Relaxed structures: I41/amd HfSiO4(100) on F-43m AlSb(110)

2 cells of HfSiO4(100) on 3 of AlSb(110), with [001] along [001]; the film is strained by +3.4% and −0.3% in the plane and −1.0% along its normal. The learned potential PET-MAD placed the film on the substrate, for up to three pairs of terminations. DFT then relaxed up to 6 Å on each side of the interface, with the rest of the substrate held and the rest of the film rigid, and the same atoms of each slab alone.

The strained slab of I41/amd HfSiO4(100) alone (24 Hf, 96 O and 24 Si atoms), relaxed in r2SCAN+rVV10:
144
Lattice="0 6.1652 0 -13.0783 0 0 0 0 32" pbc="T T F"
O -10.37 4.678 6.73
O -3.831 4.678 6.73
O -7.101 5.647 6.731
O -0.561 5.647 6.731
O -11.553 0.912 7.757
O -9.186 0.91 7.759
O -5.014 0.912 7.758
O -2.647 0.91 7.76
O -12.456 3.249 7.758
O -5.917 3.249 7.758
O -1.746 3.25 7.76
O -8.285 3.25 7.76
Si -7.1 4.412 7.766
Si -0.561 4.412 7.766
Si -10.37 5.913 7.765
Si -3.831 5.913 7.765
Hf -7.1 1.203 7.927
Hf -0.561 1.202 7.927
Hf -10.37 2.957 7.926
Hf -3.831 2.957 7.926
O -10.373 4.895 9.105
O -3.834 4.895 9.104
O -7.097 5.431 9.105
O -0.558 5.431 9.105
O -7.103 1.715 9.927
O -0.564 1.715 9.927
O -10.368 2.446 9.926
O -3.829 2.446 9.926
O -11.587 0.23 11.129
O -9.158 0.217 11.124
O -5.048 0.23 11.129
O -2.618 0.217 11.124
Si -10.366 1.316 11.126
Si -3.827 1.316 11.126
Si -7.104 2.845 11.126
Si -0.565 2.845 11.126
O -12.423 3.932 11.129
O -8.313 3.944 11.124
O -5.884 3.932 11.129
O -1.774 3.944 11.124
Hf -10.37 4.409 11.127
Hf -3.831 4.409 11.127
Hf -7.101 5.917 11.127
Hf -0.562 5.917 11.127
O -7.125 1.755 12.337
O -0.586 1.755 12.337
O -10.345 2.407 12.337
O -3.805 2.407 12.337
O -10.391 4.836 13.169
O -3.852 4.836 13.169
O -7.082 5.491 13.17
O -0.543 5.491 13.17
O -11.566 0.876 14.377
O -9.146 0.861 14.378
O -5.027 0.876 14.377
O -2.607 0.861 14.378
Hf -7.094 1.305 14.377
Hf -0.555 1.305 14.377
Hf -10.376 2.854 14.377
Hf -3.837 2.854 14.377
O -12.443 3.287 14.375
O -8.324 3.299 14.378
O -5.904 3.287 14.375
O -1.785 3.299 14.378
Si -7.104 4.389 14.376
Si -0.565 4.389 14.376
Si -10.366 5.938 14.376
Si -3.827 5.938 14.376
O -10.395 4.837 15.584
O -3.856 4.837 15.584
O -7.075 5.489 15.584
O -0.536 5.489 15.584
O -7.121 1.754 16.416
O -0.582 1.754 16.416
O -10.352 2.408 16.417
O -3.813 2.408 16.417
O -11.594 0.217 17.625
O -9.174 0.205 17.622
O -5.055 0.217 17.625
O -2.635 0.205 17.622
Si -10.374 1.306 17.623
Si -3.835 1.306 17.623
Si -7.096 2.855 17.623
Si -0.557 2.855 17.623
O -12.416 3.944 17.625
O -5.877 3.944 17.625
O -8.296 3.958 17.624
O -1.757 3.958 17.624
Hf -10.364 4.387 17.624
Hf -3.825 4.387 17.624
Hf -7.106 5.937 17.624
Hf -0.567 5.937 17.624
O -7.125 1.755 18.831
O -0.586 1.755 18.831
O -10.345 2.407 18.831
O -3.805 2.407 18.831
O -10.391 4.836 19.663
O -3.852 4.836 19.663
O -7.082 5.491 19.664
O -0.543 5.491 19.664
O -11.581 0.863 20.872
O -9.158 0.852 20.872
O -5.042 0.863 20.872
O -2.619 0.852 20.872
Hf -7.101 1.328 20.878
Hf -0.562 1.328 20.878
Hf -10.371 2.832 20.877
Hf -3.832 2.832 20.877
O -12.431 3.298 20.871
O -8.315 3.31 20.874
O -5.892 3.298 20.871
O -1.776 3.31 20.874
Si -7.098 4.399 20.874
Si -0.558 4.399 20.874
Si -10.374 5.927 20.875
Si -3.835 5.927 20.875
O -10.375 4.798 22.073
O -3.836 4.798 22.073
O -7.099 5.528 22.073
O -0.56 5.528 22.073
O -7.103 1.81 22.899
O -0.564 1.81 22.899
O -10.371 2.351 22.9
O -3.832 2.351 22.9
Hf -10.37 4.272 24.071
Hf -3.83 4.272 24.071
Hf -7.101 6.048 24.072
Hf -0.562 6.048 24.072
O -11.557 0.169 24.248
O -9.186 0.166 24.245
O -5.018 0.169 24.248
O -2.647 0.166 24.245
Si -10.37 1.327 24.239
Si -3.831 1.327 24.239
Si -7.101 2.832 24.241
Si -0.562 2.832 24.241
O -12.454 3.993 24.248
O -8.284 3.995 24.25
O -5.915 3.993 24.248
O -1.745 3.995 24.25
O -7.102 1.605 25.279
O -0.562 1.605 25.279
O -10.369 2.554 25.277
O -3.83 2.554 25.277
